Relaxed crystal structures

YReB4 (Pbam), relaxed in r2SCAN:
{"group": "Pbam", "cell": {"a": 5.966, "b": 11.538, "c": 3.609}, "sites": [["Y", "4g", 0.126, 0.1502, 0], ["Re", "4g", 0.1323, 0.4132, 0], ["B", "4h", 0.0231, 0.6918, 0.5], ["B", "4h", 0.1137, 0.5472, 0.5], ["B", "4h", 0.1373, 0.9687, 0.5], ["B", "4h", 0.2135, 0.8156, 0.5]]}

UReB4 (Pbam), relaxed in r2SCAN:
{"group": "Pbam", "cell": {"a": 5.944, "b": 11.523, "c": 3.618}, "sites": [["U", "4g", 0.1257, 0.1498, 0], ["Re", "4g", 0.1383, 0.406, 0], ["B", "4h", 0.0273, 0.6918, 0.5], ["B", "4h", 0.1147, 0.5465, 0.5], ["B", "4h", 0.134, 0.9673, 0.5], ["B", "4h", 0.2125, 0.8119, 0.5]]}

UReB4 (Pbam), no spin, relaxed in r2SCAN:
{"group": "Pbam", "cell": {"a": 5.912, "b": 11.484, "c": 3.597}, "sites": [["U", "4g", 0.1282, 0.1499, 0], ["Re", "4g", 0.1395, 0.4062, 0], ["B", "4h", 0.0273, 0.6925, 0.5], ["B", "4h", 0.1154, 0.5466, 0.5], ["B", "4h", 0.1323, 0.9674, 0.5], ["B", "4h", 0.211, 0.8106, 0.5]]}

UOsB4 (Pbam), relaxed in r2SCAN:
{"group": "Pbam", "cell": {"a": 5.984, "b": 11.595, "c": 3.553}, "sites": [["U", "4g", 0.1272, 0.1497, 0], ["Os", "4g", 0.141, 0.4048, 0], ["B", "4h", 0.0296, 0.6909, 0.5], ["B", "4h", 0.115, 0.5459, 0.5], ["B", "4h", 0.1336, 0.9674, 0.5], ["B", "4h", 0.2122, 0.8115, 0.5]]}

NpReB4 (Pbam), relaxed in r2SCAN:
{"group": "Pbam", "cell": {"a": 5.955, "b": 11.609, "c": 3.627}, "sites": [["Np", "4g", 0.1255, 0.1501, 0], ["Re", "4g", 0.1344, 0.4081, 0], ["B", "4h", 0.026, 0.6913, 0.5], ["B", "4h", 0.1135, 0.5465, 0.5], ["B", "4h", 0.136, 0.9681, 0.5], ["B", "4h", 0.214, 0.8136, 0.5]]}

NpReB4 (Pbam), relaxed in PBEsol:
{"group": "Pbam", "cell": {"a": 5.91, "b": 11.491, "c": 3.534}, "sites": [["Np", "4g", 0.1271, 0.1505, 0], ["Re", "4g", 0.1378, 0.4083, 0], ["B", "4h", 0.0268, 0.6925, 0.5], ["B", "4h", 0.1155, 0.5471, 0.5], ["B", "4h", 0.1326, 0.9684, 0.5], ["B", "4h", 0.2109, 0.812, 0.5]]}

NpWB4 (Pbam), relaxed in r2SCAN:
{"group": "Pbam", "cell": {"a": 6.022, "b": 11.7, "c": 3.664}, "sites": [["Np", "4g", 0.1256, 0.1509, 0], ["W", "4g", 0.1284, 0.4136, 0], ["B", "4h", 0.0267, 0.6924, 0.5], ["B", "4h", 0.1144, 0.5467, 0.5], ["B", "4h", 0.1339, 0.9673, 0.5], ["B", "4h", 0.2132, 0.8132, 0.5]]}

NpFeB4 (Pbam), relaxed in r2SCAN:
{"group": "Pbam", "cell": {"a": 5.929, "b": 11.47, "c": 3.429}, "sites": [["Np", "4g", 0.1257, 0.1505, 0], ["Fe", "4g", 0.1258, 0.4166, 0], ["B", "4h", 0.0275, 0.6908, 0.5], ["B", "4h", 0.1135, 0.5462, 0.5], ["B", "4h", 0.1383, 0.9671, 0.5], ["B", "4h", 0.221, 0.816, 0.5]]}

NpCoB4 (Pbam), relaxed in r2SCAN:
{"group": "Pbam", "cell": {"a": 5.923, "b": 11.477, "c": 3.392}, "sites": [["Np", "4g", 0.127, 0.1502, 0], ["Co", "4g", 0.1322, 0.4114, 0], ["B", "4h", 0.0275, 0.6904, 0.5], ["B", "4h", 0.1125, 0.5457, 0.5], ["B", "4h", 0.138, 0.9671, 0.5], ["B", "4h", 0.2194, 0.815, 0.5]]}

NpNiB4 (Pbam), relaxed in r2SCAN:
{"group": "Pbam", "cell": {"a": 5.942, "b": 11.524, "c": 3.396}, "sites": [["Np", "4g", 0.1283, 0.15, 0], ["Ni", "4g", 0.1313, 0.4128, 0], ["B", "4h", 0.0259, 0.6908, 0.5], ["B", "4h", 0.1132, 0.5463, 0.5], ["B", "4h", 0.1377, 0.9665, 0.5], ["B", "4h", 0.2185, 0.8147, 0.5]]}

NpOsB4 (Pbam), relaxed in r2SCAN:
{"group": "Pbam", "cell": {"a": 6.019, "b": 11.627, "c": 3.543}, "sites": [["Np", "4g", 0.1265, 0.1498, 0], ["Os", "4g", 0.1386, 0.4064, 0], ["B", "4h", 0.0294, 0.6907, 0.5], ["B", "4h", 0.1135, 0.5462, 0.5], ["B", "4h", 0.1358, 0.9687, 0.5], ["B", "4h", 0.2139, 0.8136, 0.5]]}

NpCoB4 (Pbam), relaxed in PBEsol:
{"group": "Pbam", "cell": {"a": 5.877, "b": 11.401, "c": 3.269}, "sites": [["Np", "4g", 0.1272, 0.15, 0], ["Co", "4g", 0.1315, 0.4127, 0], ["B", "4h", 0.0242, 0.6911, 0.5], ["B", "4h", 0.1138, 0.5463, 0.5], ["B", "4h", 0.1364, 0.9658, 0.5], ["B", "4h", 0.2179, 0.8141, 0.5]]}
